Relaxed structures: Pm-3m BaSnO3(100) on I4/mmm Rb2HgO2(001)

1 cell of BaSnO3(100) on 1 of Rb2HgO2(001), with [001] along [010]; the film is strained by −0.9% and −0.9% in the plane and +0.8% along its normal. The learned potential PET-MAD placed the film on the substrate, for up to three pairs of terminations. DFT then relaxed up to 6 Å on each side of the interface, with the rest of the substrate held and the rest of the film rigid, and the same atoms of each slab alone.

The interface (5 Ba, 3 Hg, 21 O, 6 Rb and 5 Sn atoms), relaxed in r2SCAN+rVV10:
40
Lattice="4.0872 0 0 0 4.0872 0 0 0 53.76" pbc="T T F"
Rb 2.05 2.052 7.136
O 0.009 0.011 7.636
Hg 0.004 0.006 9.606
O 0 0 11.575
Rb 2.044 2.044 11.977
Rb 0 0 14.335
O 2.044 2.044 14.738
Hg 2.044 2.044 16.722
O 2.044 2.044 18.706
Rb 0 0 19.108
Rb 2.044 2.044 21.467
O 0.002 0 21.864
Hg 4.075 0.001 23.827
O 4.055 0.002 25.784
Rb 2.016 2.045 26.021
O 2.016 0.002 27.99
Sn 4.06 0.002 27.972
O 4.06 2.045 27.99
O 4.059 0.002 30.033
Ba 2.016 2.045 30.035
O 2.016 0.002 32.105
Sn 4.059 0.002 32.106
O 4.059 2.045 32.104
O 4.059 0.002 34.174
Ba 2.016 2.045 34.174
O 2.016 0.002 36.252
Sn 4.059 0.002 36.252
O 4.059 2.045 36.252
O 4.059 0.002 38.329
Ba 2.016 2.045 38.329
O 2.016 0.002 40.406
Sn 4.059 0.002 40.406
O 4.059 2.045 40.406
O 4.059 0.002 42.478
Ba 2.013 2.043 42.452
O 2.015 0 44.539
O 4.059 2.043 44.539
Sn 4.059 0 44.56
Ba 2.016 2.043 46.5
O 4.056 4.087 46.609

The strained slab of Pm-3m BaSnO3(100) alone (5 Ba, 15 O and 5 Sn atoms), relaxed in r2SCAN+rVV10:
25
Lattice="4.0872 0 0 0 4.0872 0 0 0 32" pbc="T T F"
O 2.014 0.003 6.692
Sn 4.057 0.003 6.717
O 4.057 2.046 6.692
O 4.057 0.003 8.745
Ba 2.013 2.046 8.702
O 2.013 0.003 10.811
Sn 4.057 0.003 10.82
O 4.057 2.047 10.811
O 4.057 0.004 12.885
Ba 2.013 2.047 12.885
O 2.013 0.004 14.962
Sn 4.057 0.004 14.962
O 4.057 2.047 14.962
O 4.057 0.004 17.039
Ba 2.013 2.047 17.039
O 2.013 0.004 19.116
Sn 4.057 0.004 19.116
O 4.057 2.047 19.116
O 4.056 0.004 21.188
Ba 2.011 2.045 21.162
O 2.013 0.002 23.25
O 4.057 2.046 23.25
Sn 4.057 0.002 23.27
Ba 2.014 2.045 25.21
O 4.054 0.002 25.32

The interface (5 Ba, 3 Hg, 21 O, 6 Rb and 5 Sn atoms), relaxed in r2SCAN+rVV10:
40
Lattice="4.0872 0 0 0 4.0872 0 0 0 53.76" pbc="T T F"
Rb 2.05 2.052 6.838
O 0.009 0.011 7.338
Hg 0.004 0.006 9.308
O 0 0 11.277
Rb 2.044 2.044 11.679
Rb 0 0 14.038
O 2.044 2.044 14.44
Hg 2.044 2.044 16.424
O 2.044 2.044 18.408
Rb 0 0 18.811
Rb 2.044 2.044 21.169
O 4.087 0.001 21.576
Hg 4.083 4.08 23.544
O 4.08 4.074 25.51
Rb 2.037 2.031 25.682
O 2.036 2.021 28.283
Ba 4.08 4.065 28.364
Sn 2.036 2.021 30.332
O 4.08 2.02 30.344
O 2.036 4.064 30.344
O 2.036 2.02 32.412
Ba 4.08 4.064 32.427
Sn 2.036 2.02 34.482
O 4.08 2.02 34.482
O 2.036 4.064 34.482
O 2.036 2.02 36.559
Ba 4.08 4.064 36.559
Sn 2.036 2.02 38.636
O 4.08 2.02 38.636
O 2.036 4.064 38.636
O 2.036 2.02 40.713
Ba 4.08 4.064 40.713
Sn 2.034 2.017 42.78
O 4.079 2.02 42.783
O 2.039 4.061 42.782
O 2.036 2.019 44.855
Ba 4.078 4.06 44.904
Sn 2.034 2.019 46.892
O 4.078 2.017 46.92
O 2.039 4.062 46.92

The strained slab of Pm-3m BaSnO3(100) alone (5 Ba, 15 O and 5 Sn atoms), relaxed in r2SCAN+rVV10:
25
Lattice="4.0872 0 0 0 4.0872 0 0 0 32" pbc="T T F"
O 2.036 2.018 6.679
Ba 4.08 4.061 6.796
Sn 2.037 2.018 8.724
O 4.08 2.017 8.752
O 2.037 4.061 8.752
O 2.037 2.018 10.813
Ba 4.08 4.061 10.831
Sn 2.037 2.018 12.883
O 4.081 2.018 12.883
O 2.037 4.062 12.883
O 2.037 2.018 14.96
Ba 4.081 4.062 14.96
Sn 2.037 2.018 17.037
O 4.081 2.018 17.037
O 2.037 4.062 17.037
O 2.037 2.018 19.114
Ba 4.081 4.062 19.114
Sn 2.035 2.015 21.181
O 4.08 2.018 21.184
O 2.04 4.059 21.183
O 2.037 2.017 23.256
Ba 4.079 4.059 23.305
Sn 2.035 2.018 25.293
O 4.079 2.015 25.321
O 2.04 4.061 25.321
